Relaxed point defects in Ir2Sn3Te3 (R-3)

Each is one defect in a periodic cell, named by the atoms that it adds and removes. Nearby atoms may have rearranged, and its site needn't be the most stable one. Unless it was free, the lattice is the bulk crystal's, which may come from another functional.

Te in place of one Ir atom (Ir15Sn24Te25, charge -3), loosely relaxed in r2SCAN+rVV10:
64
Lattice="-6.6189 11.4642 0 6.6189 11.4642 0 -6.6189 3.8214 -10.8275" pbc="T T T"
Te -7.946 9.645 -10.773
Te -4.36 11.288 -10.757
Te -7.544 13.544 -10.756
Te -13.2 15.284 -10.799
Te -5.666 17.049 -10.757
Te -8.882 19.317 -10.767
Te -5.309 20.936 -10.775
Te -9.905 16.055 -9.684
Te -2.36 17.858 -9.698
Te -7.624 23.374 -9.707
Ir -6.657 7.719 -9.469
Ir -9.887 13.347 -9.454
Ir -3.263 13.349 -9.428
Ir -6.623 19.096 -9.392
Sn -4.486 9.014 -8.932
Sn -9.871 10.828 -8.929
Sn -5.495 14.573 -8.917
Sn -1.728 15.264 -8.417
Sn -5.662 5.599 -8.295
Sn 1.034 13.433 -8.199
Sn -1.07 9.503 -7.929
Sn -7.742 17.237 -7.935
Sn -4.49 19.072 -7.887
Sn -8.785 13.914 -7.155
Sn -7.676 8.349 -7.125
Sn -3.381 12.139 -7.115
Ir -3.331 9.577 -6.668
Ir -6.627 15.268 -6.672
Ir -3.303 21.015 -6.655
Te -3.288 6.906 -6.413
Te 0.983 10.822 -6.396
Te -4.309 16.62 -6.416
Te 2.196 15.126 -5.476
Te -1.297 13.456 -5.364
Te -1.014 17.336 -5.37
Te -5.65 9.415 -5.343
Te -8.888 11.648 -5.343
Te -5.339 13.337 -5.344
Te -1.022 4.413 -4.298
Te -2.295 10.113 -4.281
Te -3.336 19.865 -4.265
Ir -3.337 5.717 -4.063
Ir -6.616 11.46 -3.995
Ir -0.017 11.504 -4.025
Ir -3.329 17.213 -4.013
Sn 2.15 12.881 -3.591
Sn -3.194 14.642 -3.567
Sn 1.006 18.361 -3.596
Sn 1.02 5.782 -2.789
Sn -2.159 7.649 -2.783
Sn 1.098 9.522 -2.769
Sn -1.014 1.781 -2.371
Sn -4.498 11.437 -2.447
Sn -1.052 21.123 -2.406
Sn 3.199 15.923 -1.791
Sn -2.157 17.752 -1.768
Sn -1.059 12.192 -1.741
Ir -0.005 7.663 -1.309
Ir -3.291 13.416 -1.25
Ir 3.257 13.393 -1.263
Ir 0.024 19.041 -1.273
Te 1.013 3.326 -1.014
Te -4.257 8.914 -1.017
Te 3.26 10.702 -1.002

Te in place of one Ir atom (Ir15Sn24Te25, charge -5), loosely relaxed in r2SCAN+rVV10:
64
Lattice="-6.6189 11.4642 0 6.6189 11.4642 0 -6.6189 3.8214 -10.8275" pbc="T T T"
Te -7.963 9.635 -10.79
Te -4.373 11.236 -10.766
Te -7.539 13.536 -10.783
Te 0.002 15.289 -10.779
Te -5.676 17.053 -10.773
Te -8.869 19.32 -10.78
Te -5.308 20.949 -10.78
Te -1.006 11.956 -9.692
Te -9.863 16.085 -9.696
Te -2.384 17.812 -9.693
Ir -6.648 7.7 -9.471
Ir -3.331 13.341 -9.452
Ir -9.881 13.368 -9.457
Ir -6.615 19.108 -9.401
Sn -4.472 8.961 -8.934
Sn -9.865 10.851 -8.934
Sn -5.525 14.578 -8.927
Sn -5.707 5.535 -8.262
Sn 1.026 13.584 -8.208
Sn -1.955 15.243 -8.229
Sn -1.059 9.522 -7.941
Sn -7.733 17.253 -7.941
Sn -4.462 19.086 -7.932
Sn -7.662 8.354 -7.15
Sn -3.395 12.129 -7.139
Sn -8.81 13.933 -7.14
Ir -3.315 9.579 -6.672
Ir -6.637 15.272 -6.671
Ir -3.288 21.019 -6.669
Te -3.27 6.9 -6.418
Te 0.993 10.831 -6.414
Te -4.334 16.643 -6.424
Te -1.272 13.416 -5.372
Te 2.219 15.116 -5.389
Te -0.975 17.329 -5.39
Te -5.637 9.415 -5.345
Te -8.876 11.643 -5.35
Te -5.334 13.336 -5.348
Te -1.008 4.414 -4.287
Te -2.297 10.122 -4.281
Te -3.31 19.859 -4.281
Ir -3.317 5.717 -4.038
Ir -6.611 11.462 -3.991
Ir -0.002 11.47 -4.027
Ir -3.309 17.201 -4.033
Sn 2.161 12.87 -3.597
Sn -3.165 14.635 -3.588
Sn 1.014 18.36 -3.591
Sn 1.043 5.764 -2.795
Sn -2.154 7.66 -2.786
Sn 1.123 9.502 -2.772
Sn -1.012 1.777 -2.358
Sn -4.533 11.452 -2.394
Sn -1.046 21.138 -2.387
Sn -1.053 12.183 -1.766
Sn 3.217 15.923 -1.774
Sn -2.171 17.762 -1.766
Ir 0.001 7.642 -1.333
Ir -3.263 13.427 -1.276
Ir 3.247 13.389 -1.273
Ir 0.02 19.047 -1.271
Te 1.029 3.32 -1.012
Te -4.258 8.92 -1.011
Te 3.25 10.699 -0.998

Te in place of one Ir atom (Ir15Sn24Te25, charge +2, atomic moments summing to 0.7 μB), relaxed in r2SCAN+rVV10:
64
Lattice="-6.6189 11.4642 0 6.6189 11.4642 0 -6.6189 3.8214 -10.8275" pbc="T T T"
Te -1.057 12.04 -9.799
Te -9.888 15.999 -9.788
Te -2.295 17.825 -9.788
Ir -6.61 7.713 -9.518
Ir -9.875 13.331 -9.515
Ir -3.378 13.353 -9.522
Ir -6.617 19.107 -9.483
Sn -4.44 9.065 -9.043
Sn -9.786 10.78 -9.036
Sn -5.63 14.549 -9.038
Sn -5.229 5.945 -8.3
Sn -2.519 15.428 -8.317
Sn -5.484 24.488 -8.301
Sn -1.086 9.513 -8.044
Sn -7.693 17.238 -8.031
Sn -4.463 19.117 -8.033
Sn -7.653 8.446 -7.228
Sn -3.489 12.087 -7.232
Sn -8.728 13.879 -7.221
Te -0.012 15.292 -7.076
Ir -3.318 9.557 -6.736
Ir -6.607 15.28 -6.73
Ir -3.308 21.031 -6.727
Te -3.2 6.921 -6.425
Te 0.982 10.784 -6.435
Te -4.371 16.679 -6.437
Te -5.627 9.423 -5.41
Te -8.881 11.629 -5.411
Te -5.343 13.338 -5.41
Te -4.142 3.582 -5.327
Te -1.454 13.242 -5.322
Te -1.044 17.577 -5.333
Te -2.308 10.1 -4.338
Te -7.591 15.894 -4.342
Te -3.349 19.871 -4.344
Ir -3.282 5.727 -4.077
Ir -0.008 11.448 -4.074
Ir -6.618 11.461 -4.052
Ir -3.329 17.212 -4.071
Sn 2.163 12.804 -3.59
Sn -3.241 14.656 -3.585
Sn 1.077 18.395 -3.591
Sn -2.153 7.665 -2.795
Sn 1.109 9.5 -2.788
Sn -5.572 17.223 -2.798
Sn -1.066 1.881 -2.599
Sn -4.462 11.448 -2.592
Sn -1.103 21.058 -2.603
Sn -1.053 12.188 -1.799
Sn 3.205 15.925 -1.804
Sn -2.157 17.744 -1.801
Ir 0.004 7.639 -1.343
Ir -3.307 13.383 -1.308
Ir 3.299 13.379 -1.312
Ir 0.008 19.095 -1.318
Te -4.316 8.985 -1.068
Te 3.333 10.714 -1.062
Te -5.623 14.684 -1.062
Te -1.292 5.777 -0.021
Te 2.261 7.461 -0.013
Te -0.97 9.692 -0.022
Te 0.966 13.228 -0.009
Te -2.265 15.473 -0.017
Te 1.3 17.152 -0.016

Te in place of one Ir atom (Ir15Sn24Te25, charge +4, atomic moments summing to 0.7 μB), relaxed in r2SCAN+rVV10:
64
Lattice="-6.6189 11.4642 0 6.6189 11.4642 0 -6.6189 3.8214 -10.8275" pbc="T T T"
Te -1.059 12.037 -9.798
Te -9.876 15.994 -9.795
Te -2.294 17.836 -9.791
Ir -6.613 7.704 -9.517
Ir -9.87 13.329 -9.529
Ir -3.354 13.358 -9.514
Ir -6.621 19.106 -9.486
Sn -4.447 9.08 -9.046
Sn -9.795 10.768 -9.048
Sn -5.626 14.553 -9.047
Sn -5.204 5.949 -8.327
Sn -2.543 15.449 -8.315
Sn -5.472 24.461 -8.32
Sn -1.091 9.51 -8.038
Sn -7.689 17.234 -8.027
Sn -4.466 19.126 -8.032
Sn -8.684 13.849 -7.267
Sn -7.658 8.45 -7.235
Sn -3.494 12.083 -7.238
Te 0.041 15.274 -7.039
Ir -3.328 9.558 -6.735
Ir -6.599 15.273 -6.731
Ir -3.309 21.038 -6.729
Te -3.206 6.926 -6.433
Te 0.981 10.789 -6.44
Te -4.379 16.688 -6.429
Te -5.64 9.425 -5.41
Te -8.879 11.639 -5.412
Te -5.337 13.336 -5.406
Te -4.115 3.585 -5.318
Te -1.444 13.256 -5.3
Te -1.053 17.543 -5.317
Te -7.609 15.884 -4.353
Te -3.328 19.87 -4.354
Te -2.315 10.113 -4.345
Ir -3.322 5.725 -4.094
Ir -6.62 11.465 -4.052
Ir -0.003 11.465 -4.079
Ir -3.327 17.205 -4.071
Sn 2.174 12.777 -3.567
Sn -3.262 14.646 -3.581
Sn 1.058 18.416 -3.583
Sn 1.047 5.77 -2.797
Sn -2.158 7.657 -2.802
Sn 1.098 9.496 -2.796
Sn -1.056 1.88 -2.591
Sn -4.469 11.444 -2.588
Sn -1.105 21.067 -2.597
Sn -1.051 12.181 -1.786
Sn 3.197 15.934 -1.792
Sn -2.162 17.743 -1.793
Ir -0.006 7.64 -1.347
Ir -3.314 13.379 -1.298
Ir 3.307 13.381 -1.305
Ir 0.001 19.104 -1.305
Te -4.312 8.977 -1.076
Te 3.326 10.713 -1.062
Te -5.621 14.7 -1.069
Te -1.281 5.775 -0.017
Te 2.251 7.479 -0.015
Te -0.969 9.684 -0.026
Te 0.971 13.23 -0.005
Te -2.272 15.474 -0.008
Te 1.289 17.159 -0.01

Te in place of one Ir atom (Ir15Sn24Te25, charge -2, atomic moments summing to 0.7 μB), relaxed in r2SCAN+rVV10:
64
Lattice="-6.6189 11.4642 0 6.6189 11.4642 0 -6.6189 3.8214 -10.8275" pbc="T T T"
Te -7.931 9.634 -10.778
Te -4.368 11.274 -10.762
Te -7.548 13.532 -10.761
Te 0.021 15.283 -10.771
Te -5.672 17.048 -10.754
Te -8.881 19.321 -10.763
Te -5.301 20.946 -10.761
Te -1.03 11.929 -9.703
Te -9.878 16.049 -9.693
Te -2.375 17.869 -9.699
Ir -6.661 7.701 -9.456
Ir -3.296 13.336 -9.435
Ir -9.877 13.364 -9.445
Ir -6.622 19.102 -9.389
Sn -4.491 9.013 -8.931
Sn -9.827 10.828 -8.93
Sn -5.518 14.565 -8.914
Sn -1.841 15.291 -8.428
Sn -5.63 5.58 -8.329
Sn -5.586 24.87 -8.238
Sn -1.074 9.505 -7.925
Sn -7.731 17.248 -7.922
Sn -4.492 19.082 -7.885
Sn -7.679 8.348 -7.118
Sn -3.404 12.126 -7.12
Sn -8.78 13.922 -7.135
Ir -3.335 9.566 -6.665
Ir -6.621 15.275 -6.664
Ir -3.306 21.029 -6.655
Te -3.296 6.898 -6.411
Te 0.985 10.84 -6.396
Te -4.311 16.627 -6.414
Te 2.208 15.121 -5.458
Te -1.28 13.449 -5.403
Te -0.989 17.319 -5.391
Te -5.653 9.416 -5.337
Te -8.883 11.653 -5.338
Te -5.336 13.338 -5.338
Te -1.015 4.418 -4.293
Te -2.298 10.116 -4.283
Te -3.334 19.866 -4.271
Ir -3.335 5.715 -4.054
Ir -6.616 11.464 -3.99
Ir -0.015 11.501 -4.036
Ir -3.305 17.207 -4.024
Sn 2.153 12.874 -3.584
Sn -3.18 14.64 -3.575
Sn 1.012 18.368 -3.584
Sn 1.039 5.783 -2.795
Sn -2.156 7.651 -2.787
Sn 1.097 9.515 -2.776
Sn -1.018 1.788 -2.373
Sn -4.5 11.443 -2.444
Sn -1.05 21.129 -2.401
Sn -1.057 12.2 -1.754
Sn 3.194 15.918 -1.784
Sn -2.147 17.747 -1.768
Ir -0.005 7.656 -1.314
Ir 3.255 13.388 -1.258
Ir 0.025 19.054 -1.254
Ir -3.288 13.416 -1.249
Te 1.017 3.324 -1.011
Te -4.257 8.925 -1.014
Te 3.253 10.696 -1.004

Te in place of one Ir atom (Ir15Sn24Te25, charge -4, atomic moments summing to 0.7 μB), loosely relaxed in r2SCAN+rVV10:
64
Lattice="-6.6189 11.4642 0 6.6189 11.4642 0 -6.6189 3.8214 -10.8275" pbc="T T T"
Te -7.945 9.636 -10.779
Te -4.364 11.259 -10.762
Te -7.535 13.542 -10.779
Te 0.011 15.279 -10.781
Te -5.674 17.054 -10.773
Te -8.875 19.317 -10.774
Te -5.308 20.943 -10.778
Te -9.886 16.06 -9.689
Te -2.385 17.847 -9.7
Te -7.621 23.401 -9.691
Ir -6.655 7.697 -9.465
Ir -9.869 13.354 -9.459
Ir -3.304 13.347 -9.437
Ir -6.62 19.101 -9.398
Sn -4.481 8.984 -8.936
Sn -9.863 10.839 -8.929
Sn -5.516 14.578 -8.931
Sn -5.708 5.528 -8.306
Sn -1.919 15.281 -8.286
Sn 1.043 13.513 -8.208
Sn -1.067 9.512 -7.935
Sn -7.737 17.246 -7.935
Sn -4.476 19.087 -7.915
Sn -7.667 8.348 -7.131
Sn -3.393 12.125 -7.129
Sn -8.797 13.926 -7.144
Ir -3.327 9.571 -6.673
Ir -6.625 15.269 -6.674
Ir -3.292 21.018 -6.661
Te -3.287 6.895 -6.42
Te 0.988 10.823 -6.413
Te -4.317 16.635 -6.422
Te -1.278 13.442 -5.392
Te 2.21 15.13 -5.416
Te -0.985 17.343 -5.366
Te -5.641 9.414 -5.339
Te -8.882 11.646 -5.345
Te -5.334 13.334 -5.344
Te -1.011 4.413 -4.296
Te -2.296 10.121 -4.287
Te -3.324 19.86 -4.274
Ir -3.318 5.721 -4.046
Ir -6.614 11.461 -3.992
Ir -0.005 11.491 -4.037
Ir -3.314 17.203 -4.022
Sn 2.157 12.88 -3.595
Sn -3.169 14.634 -3.577
Sn 1.02 18.365 -3.584
Sn 1.034 5.772 -2.793
Sn -2.145 7.66 -2.791
Sn 1.11 9.515 -2.772
Sn -1.013 1.781 -2.369
Sn -4.533 11.444 -2.401
Sn -1.047 21.132 -2.394
Sn -1.057 12.191 -1.766
Sn 3.212 15.924 -1.782
Sn -2.159 17.759 -1.764
Ir 0.004 7.65 -1.322
Ir -3.279 13.419 -1.259
Ir 3.254 13.391 -1.271
Ir 0.025 19.048 -1.267
Te 1.021 3.325 -1.012
Te -4.251 8.913 -1.011
Te 3.256 10.702 -0.997

One interstitial Sn atom (Ir32Sn49Te48, charge +2), relaxed in r2SCAN+rVV10:
129
Lattice="13.2377 -7.6428 5.4138 -13.2377 -7.6428 5.4138 0 -15.2856 -5.4138" pbc="T T T"
Sn 1.069 -17.18 -2.782
Sn -2.178 -15.261 -2.781
Sn 1.107 -13.41 -2.778
Sn -3.544 -18.528 -1.897
Sn 4.587 -16.733 -1.903
Sn -1.036 -10.597 -1.893
Ir -9.925 -21.015 -1.317
Ir -3.326 -21.021 -1.323
Ir 3.321 -21.012 -1.325
Ir 9.93 -21.017 -1.317
Ir -6.621 -15.291 -1.327
Ir 0.001 -15.286 -1.27
Ir 6.636 -15.297 -1.327
Ir -3.302 -9.534 -1.323
Ir 3.305 -9.546 -1.323
Ir 0 -3.818 -1.319
Te 1.003 -19.715 -1.057
Te -4.343 -13.933 -1.056
Te 3.341 -12.199 -1.053
Te -1.368 -17.257 -0.052
Te 2.393 -15.477 -0.05
Te -5.652 -21.177 -0.005
Te 7.601 -21.164 -0.012
Te -8.888 -18.927 -0.017
Te 4.388 -18.944 -0.036
Te -5.359 -17.244 -0.028
Te 7.933 -17.23 -0.002
Te -1.027 -13.122 -0.041
Te 0.979 -9.661 -0.028
Te -2.272 -7.443 -0.01
Te 1.294 -5.759 -0.012
Te -9.966 -22.188 1.062
Te 3.283 -22.181 1.056
Te -2.287 -20.465 1.056
Te 10.964 -20.465 1.062
Te -7.614 -14.68 1.057
Te 5.632 -14.676 1.057
Te -3.339 -10.712 1.056
Te 4.334 -8.995 1.058
Te -0.996 -3.201 1.064
Ir -6.625 -19.112 1.348
Ir 0.007 -19.096 1.326
Ir 6.63 -19.103 1.349
Ir -3.311 -13.383 1.324
Ir 3.297 -13.372 1.326
Ir -0.004 -7.628 1.349
Sn 0.025 -15.302 1.683
Sn -5.552 -23.648 1.799
Sn 7.661 -23.632 1.792
Sn 2.233 -17.833 1.815
Sn -11.056 -17.747 1.792
Sn -3.315 -15.936 1.819
Sn 10.021 -15.911 1.805
Sn 1.089 -12.087 1.816
Sn -4.462 -6.295 1.8
Sn 3.395 -4.476 1.793
Sn 1.063 -24.814 2.613
Sn -2.161 -22.912 2.609
Sn 1.106 -21.067 2.619
Sn -5.567 -13.351 2.616
Sn 7.686 -13.341 2.608
Sn -8.787 -11.441 2.614
Sn 4.453 -11.431 2.621
Sn -5.527 -9.599 2.612
Sn 7.721 -9.597 2.616
Sn -7.722 -20.981 2.799
Sn 5.519 -20.968 2.797
Sn -4.464 -19.134 2.81
Sn 8.797 -19.125 2.804
Sn -7.679 -17.221 2.802
Sn 5.573 -17.224 2.813
Sn -1.104 -9.489 2.809
Sn 2.165 -7.662 2.802
Sn -1.069 -5.746 2.805
Sn -3.404 -26.121 3.597
Sn 4.453 -24.284 3.609
Sn -1.06 -18.411 3.624
Sn -10.021 -14.644 3.605
Sn 3.246 -14.639 3.625
Sn -2.181 -12.8 3.624
Sn 11.086 -12.816 3.597
Sn -7.679 -6.914 3.598
Sn 5.569 -6.925 3.608
Ir 0.001 -22.928 4.067
Ir -3.309 -17.2 4.094
Ir 3.321 -17.194 4.093
Ir -6.62 -11.465 4.067
Ir -0.004 -11.454 4.09
Ir 6.622 -11.465 4.066
Te 0.994 -27.359 4.349
Te -4.326 -21.57 4.354
Te 3.348 -19.855 4.367
Te -5.632 -15.898 4.366
Te 7.613 -15.882 4.356
Te -10.956 -10.103 4.35
Te 2.284 -10.097 4.368
Te -3.288 -8.394 4.358
Te 9.961 -8.388 4.35
Te -1.296 -24.804 5.413
Te 2.268 -23.106 5.429
Te -0.971 -20.871 5.431
Te 0.98 -17.345 5.395
Te -2.268 -15.102 5.392
Te 1.296 -13.403 5.398
Te -7.911 -13.342 5.423
Te 5.327 -13.333 5.431
Te -4.359 -11.647 5.436
Te 8.889 -11.649 5.419
Te -7.594 -9.401 5.412
Te 5.64 -9.406 5.424
Te -3.337 -18.357 6.472
Te 4.333 -16.64 6.473
Te -0.991 -10.858 6.474
Ir 0.008 -26.738 6.733
Ir -3.303 -21.015 6.732
Ir 3.303 -21.021 6.74
Ir -6.621 -15.279 6.742
Ir 0.001 -15.282 6.747
Ir 6.614 -15.28 6.736
Ir -9.923 -9.565 6.729
Ir -3.312 -9.561 6.735
Ir 3.315 -9.554 6.741
Ir 9.913 -9.551 6.731
Sn 1.055 -19.826 7.228
Sn -4.457 -13.93 7.227
Sn 3.404 -12.098 7.23
Sn -1.094 -17.145 8.206
Sn 2.161 -15.302 8.211
Sn -1.061 -13.406 8.212

Te in place of one Sn atom (Ir32Sn47Te49, charge +2), relaxed in r2SCAN+rVV10:
128
Lattice="13.2377 -7.6428 5.4138 -13.2377 -7.6428 5.4138 0 -15.2856 -5.4138" pbc="T T T"
Sn 1.065 -17.171 -2.788
Sn -2.182 -15.269 -2.801
Sn 1.096 -13.425 -2.802
Sn -3.4 -18.472 -1.79
Sn 4.459 -16.641 -1.816
Sn -1.05 -10.749 -1.809
Ir -0.011 -15.292 -1.35
Ir -9.924 -21.021 -1.322
Ir -3.318 -21.02 -1.311
Ir 3.313 -21.017 -1.323
Ir 9.922 -21.021 -1.322
Ir -6.62 -15.3 -1.33
Ir 6.624 -15.287 -1.309
Ir 3.3 -9.555 -1.323
Ir -3.295 -9.533 -1.325
Te 0.993 -19.719 -1.053
Te -4.34 -13.937 -1.059
Te 3.33 -12.214 -1.055
Te -5.651 -21.175 -0.003
Te 7.592 -21.164 -0.014
Te -8.886 -18.931 -0.013
Te 4.352 -18.923 -0.016
Te -5.327 -17.236 -0.009
Te -1.301 -17.164 0.01
Te 7.912 -17.24 -0.013
Te 2.26 -15.47 0.012
Te -0.982 -13.23 0.006
Te 0.974 -9.705 -0.016
Te -2.27 -7.529 0.027
Te 1.313 -5.769 -0.003
Te -7.616 -14.686 1.05
Te -9.962 -22.187 1.056
Te 3.283 -22.185 1.056
Te -2.293 -20.467 1.069
Te 10.948 -20.466 1.056
Te 5.601 -14.69 1.057
Te -3.349 -10.723 1.055
Te 4.328 -9 1.055
Te -1.001 -3.213 1.082
Ir -0.008 -19.104 1.322
Ir -3.311 -13.38 1.315
Ir 3.295 -13.38 1.324
Ir -0.019 -7.629 1.324
Ir -6.62 -19.112 1.352
Ir 6.619 -19.105 1.351
Ir 9.957 -13.375 1.379
Sn -5.574 -23.653 1.815
Sn 7.66 -23.637 1.797
Sn -11.08 -17.756 1.805
Sn 2.153 -17.75 1.806
Sn 10.01 -15.966 1.773
Sn -3.22 -15.921 1.808
Sn 1.043 -12.193 1.807
Sn 3.419 -4.457 1.821
Sn -4.487 -6.31 1.857
Sn 1.061 -24.817 2.609
Sn -2.157 -22.921 2.607
Sn 1.1 -21.066 2.612
Sn -5.563 -13.356 2.608
Sn 7.635 -13.382 2.606
Sn -8.779 -11.459 2.597
Sn 4.443 -11.442 2.618
Sn -5.532 -9.609 2.616
Sn 7.714 -9.592 2.612
Sn -7.724 -20.973 2.807
Sn 5.516 -20.976 2.797
Sn -4.457 -19.122 2.811
Sn 8.787 -19.136 2.806
Sn -7.686 -17.227 2.803
Sn 5.546 -17.236 2.812
Sn -1.103 -9.507 2.804
Sn 2.163 -7.669 2.797
Sn -1.063 -5.757 2.819
Sn -3.406 -26.123 3.598
Sn 4.456 -24.297 3.604
Sn -1.054 -18.373 3.596
Sn -10.025 -14.66 3.589
Sn 3.193 -14.656 3.598
Sn -2.164 -12.825 3.6
Sn -7.679 -6.93 3.611
Sn 5.565 -6.911 3.595
Te 11.027 -12.838 3.664
Ir -0.002 -22.931 4.067
Ir -3.302 -17.187 4.09
Ir 3.294 -17.197 4.093
Ir -6.628 -11.473 4.068
Ir -0.003 -11.47 4.086
Ir 6.638 -11.466 4.081
Ir 13.18 -11.512 4.074
Te 0.994 -27.359 4.358
Te -4.327 -21.569 4.4
Te 3.335 -19.859 4.351
Te -5.63 -15.89 4.352
Te 7.606 -15.895 4.358
Te -10.994 -10.133 4.355
Te 2.281 -10.111 4.356
Te -3.285 -8.398 4.364
Te 9.949 -8.387 4.356
Te -1.293 -24.815 5.414
Te 2.267 -23.121 5.425
Te -0.974 -20.868 5.415
Te 0.97 -17.346 5.404
Te -2.272 -15.094 5.397
Te 1.291 -13.407 5.403
Te 5.312 -13.352 5.419
Te -7.925 -13.347 5.42
Te -4.357 -11.651 5.426
Te -7.609 -9.411 5.423
Te 5.634 -9.393 5.417
Te 8.795 -11.612 5.508
Te -3.342 -18.343 6.459
Te 4.323 -16.649 6.474
Te -0.998 -10.858 6.47
Ir -0.007 -26.749 6.737
Ir 3.299 -21.028 6.729
Ir -6.627 -15.28 6.734
Ir 6.609 -15.287 6.74
Ir -9.942 -9.565 6.732
Ir -3.327 -9.562 6.74
Ir 3.312 -9.56 6.731
Ir 9.9 -9.584 6.722
Ir -0.003 -15.28 6.759
Sn 1.056 -19.829 7.2
Sn -4.466 -13.924 7.219
Sn 3.403 -12.101 7.23
Sn -1.116 -17.135 8.199
Sn 2.155 -15.306 8.216
Sn -1.063 -13.391 8.214

Sn in place of one Te atom (Ir32Sn49Te47, charge -2), relaxed in r2SCAN+rVV10:
128
Lattice="13.2377 -7.6428 5.4138 -13.2377 -7.6428 5.4138 0 -15.2856 -5.4138" pbc="T T T"
Sn 1.057 -17.184 -2.802
Sn -2.169 -15.267 -2.805
Sn 1.096 -13.417 -2.796
Sn -3.432 -18.496 -1.84
Sn 4.456 -16.641 -1.801
Sn -1.059 -10.71 -1.811
Ir -9.921 -21.012 -1.324
Ir -3.328 -21.014 -1.308
Ir 3.33 -21.006 -1.315
Ir 9.924 -21.011 -1.328
Ir -6.624 -15.298 -1.318
Ir -0.002 -15.288 -1.35
Ir 6.616 -15.291 -1.325
Ir -3.32 -9.579 -1.328
Ir 3.306 -9.544 -1.32
Ir 0.007 -3.807 -1.335
Te 0.982 -19.726 -1.068
Te -4.334 -13.941 -1.057
Te 3.335 -12.206 -1.051
Te -5.645 -21.163 -0.012
Te 7.595 -21.171 -0.007
Te -8.889 -18.924 -0.01
Te 4.349 -18.913 -0.015
Te -5.321 -17.237 -0.012
Te -1.303 -17.167 0.001
Te 7.918 -17.223 0.004
Te 2.263 -15.463 0.015
Te -0.974 -13.219 0.009
Te 0.973 -9.695 -0.005
Sn -2.237 -7.512 -0.002
Te 1.277 -5.771 -0.002
Te -3.332 -10.697 1.05
Te -1 -3.213 1.043
Te -9.957 -22.182 1.055
Te 3.283 -22.181 1.058
Te -2.28 -20.462 1.061
Te 10.957 -20.468 1.051
Te -7.616 -14.674 1.063
Te 5.635 -14.673 1.064
Te 4.348 -9.006 1.059
Ir 0.004 -19.094 1.325
Ir 6.61 -19.111 1.342
Ir -3.304 -13.376 1.321
Ir 3.302 -13.378 1.326
Ir -6.621 -19.103 1.353
Ir 0.042 -7.65 1.373
Sn -4.335 -6.396 1.727
Sn 7.666 -23.656 1.815
Sn -5.568 -23.642 1.808
Sn -11.082 -17.745 1.816
Sn 2.168 -17.747 1.799
Sn -3.21 -15.921 1.805
Sn 1.055 -12.174 1.803
Sn 3.393 -4.46 1.811
Sn 10.061 -15.886 1.873
Sn 1.061 -24.814 2.613
Sn -2.172 -22.901 2.618
Sn 1.097 -21.061 2.614
Sn -5.553 -13.339 2.605
Sn 7.707 -13.341 2.626
Sn -8.794 -11.435 2.618
Sn 4.458 -11.446 2.615
Sn -5.522 -9.593 2.613
Sn 7.728 -9.599 2.618
Sn -7.721 -20.971 2.802
Sn 5.521 -20.974 2.802
Sn -4.444 -19.136 2.801
Sn 8.775 -19.139 2.796
Sn -7.681 -17.216 2.806
Sn 5.573 -17.214 2.812
Sn -1.097 -9.495 2.788
Sn 2.186 -7.664 2.822
Sn -1.1 -5.794 2.77
Sn -3.415 -26.105 3.611
Sn 4.457 -24.291 3.611
Sn -1.051 -18.383 3.604
Sn -10.036 -14.64 3.614
Sn 3.225 -14.645 3.607
Sn -2.157 -12.813 3.596
Sn -7.66 -6.9 3.594
Sn 5.569 -6.917 3.602
Sn 11.095 -12.916 3.675
Ir 0.001 -22.93 4.068
Ir -3.3 -17.19 4.087
Ir 3.305 -17.192 4.085
Ir -6.62 -11.464 4.066
Ir 0.001 -11.466 4.087
Ir 6.618 -11.459 4.069
Te 0.993 -27.352 4.357
Te -4.332 -21.575 4.36
Te 3.337 -19.851 4.36
Te -5.619 -15.888 4.355
Te 7.639 -15.889 4.367
Te -10.946 -10.104 4.362
Te 2.298 -10.118 4.364
Te -3.282 -8.385 4.359
Te 9.954 -8.387 4.356
Te -1.302 -24.796 5.434
Te 2.266 -23.112 5.434
Te -0.973 -20.863 5.426
Te 0.976 -17.341 5.401
Te -2.264 -15.095 5.391
Te 1.298 -13.406 5.402
Te -7.916 -13.341 5.426
Te 5.333 -13.338 5.431
Te 8.883 -11.662 5.443
Te -4.351 -11.644 5.426
Te -7.594 -9.398 5.425
Te 5.643 -9.401 5.425
Te -3.326 -18.358 6.472
Te 4.329 -16.643 6.467
Te -0.996 -10.851 6.467
Ir -0.001 -26.738 6.741
Ir -3.293 -20.997 6.733
Ir 3.296 -21.02 6.742
Ir -6.611 -15.279 6.738
Ir 6.605 -15.281 6.743
Ir -9.921 -9.555 6.743
Ir -3.319 -9.555 6.74
Ir 3.317 -9.56 6.745
Ir 9.912 -9.552 6.733
Ir -0.001 -15.28 6.76
Sn 1.047 -19.826 7.228
Sn -4.455 -13.924 7.218
Sn 3.411 -12.104 7.224
Sn -1.108 -17.16 8.203
Sn 2.172 -15.312 8.211
Sn -1.063 -13.398 8.214
